Relaxed structures from a DFT study of the reaction N2H4* → 2 NH2* on Mo(110) precovered with 8.0 O per nm²

They can include metastable forms and reference structures, such as a clean host or a free molecule. Learned potentials proposed many of the starting structures, and made any amorphous part.

A slab (Mo64O9), relaxed in rev-vdW-DF2 with the first 32 atoms held:
73
Lattice="10.9074 0 0 -3.6358 10.2836 0 0 0 22.5" pbc="T T F"
Mo 0 0 6
Mo 2.727 0 6
Mo 5.454 0 6
Mo 8.181 0 6
Mo -0.909 2.571 6
Mo 1.818 2.571 6
Mo 4.545 2.571 6
Mo 7.272 2.571 6
Mo -1.818 5.142 6
Mo 0.909 5.142 6
Mo 3.636 5.142 6
Mo 6.363 5.142 6
Mo -2.727 7.713 6
Mo 0 7.713 6
Mo 2.727 7.713 6
Mo 5.454 7.713 6
Mo 0.909 1.285 8.226
Mo 3.636 1.285 8.226
Mo 6.363 1.285 8.226
Mo 9.089 1.285 8.226
Mo 0 3.856 8.226
Mo 2.727 3.856 8.226
Mo 5.454 3.856 8.226
Mo 8.181 3.856 8.226
Mo -0.909 6.427 8.226
Mo 1.818 6.427 8.226
Mo 4.545 6.427 8.226
Mo 7.272 6.427 8.226
Mo -1.818 8.998 8.226
Mo 0.909 8.998 8.226
Mo 3.636 8.998 8.226
Mo 6.363 8.998 8.226
Mo 2.72 0.01 10.395
Mo 6.349 5.144 10.426
Mo -0.01 7.738 10.443
Mo -3.63 10.278 10.428
Mo 1.814 10.276 10.434
Mo 4.551 10.275 10.442
Mo 1.821 2.551 10.48
Mo 4.534 2.563 10.495
Mo 7.261 2.565 10.491
Mo 9.992 2.568 10.518
Mo 0.91 5.146 10.466
Mo 3.618 5.128 10.491
Mo 9.079 5.158 10.501
Mo -2.727 7.733 10.473
Mo 2.738 7.701 10.514
Mo 5.462 7.717 10.493
Mo -1.846 9.013 12.642
Mo 0.804 9.057 12.578
Mo 1.013 1.243 12.665
Mo 9.213 1.249 12.699
Mo 3.732 1.275 12.673
Mo 6.491 1.267 12.683
Mo 0.012 3.875 12.689
Mo 5.475 3.876 12.667
Mo 8.049 3.946 12.709
Mo 4.599 6.326 12.696
Mo -0.89 6.362 12.683
Mo 7.175 6.391 12.667
Mo 1.697 6.514 12.715
Mo 6.289 9.041 12.702
Mo 3.567 9.051 12.69
Mo 2.594 3.92 12.827
O -0.306 2.227 13.84
O 5.107 2.296 13.825
O 7.833 7.888 13.802
O 4.922 8.056 13.833
O 2.114 8.165 13.83
O 2.38 2.231 13.862
O 7.855 2.229 13.852
O -1.359 4.812 13.87
O 3.091 5.537 13.875
